Relaxed point defects in HfAu3 (Pmmn)

Each is one defect in a periodic cell, named by the atoms that it adds and removes. Nearby atoms may have rearranged, and its site needn't be the most stable one. Unless it was free, the lattice is the bulk crystal's, which may come from another functional.

One interstitial H atom (Au6HHf2), relaxed in r2SCAN with the lattice free:
9
Lattice="-4.8812 0.0065 -0.0189 -0.0193 0.0445 -4.9757 0.0086 -6.1117 0.0564" pbc="T T T"
Au -3.736 -1.365 -4.24
Hf -3.678 -4.619 -4.147
Au -1.079 -3.058 -3.275
H -2.939 -2.909 -3.313
Au -1.259 -6.066 -3.246
Au -3.667 -6.066 -1.671
Au -3.68 -3.038 -1.527
Hf -1.227 -1.408 -0.815
Au -1.21 -4.555 -0.729
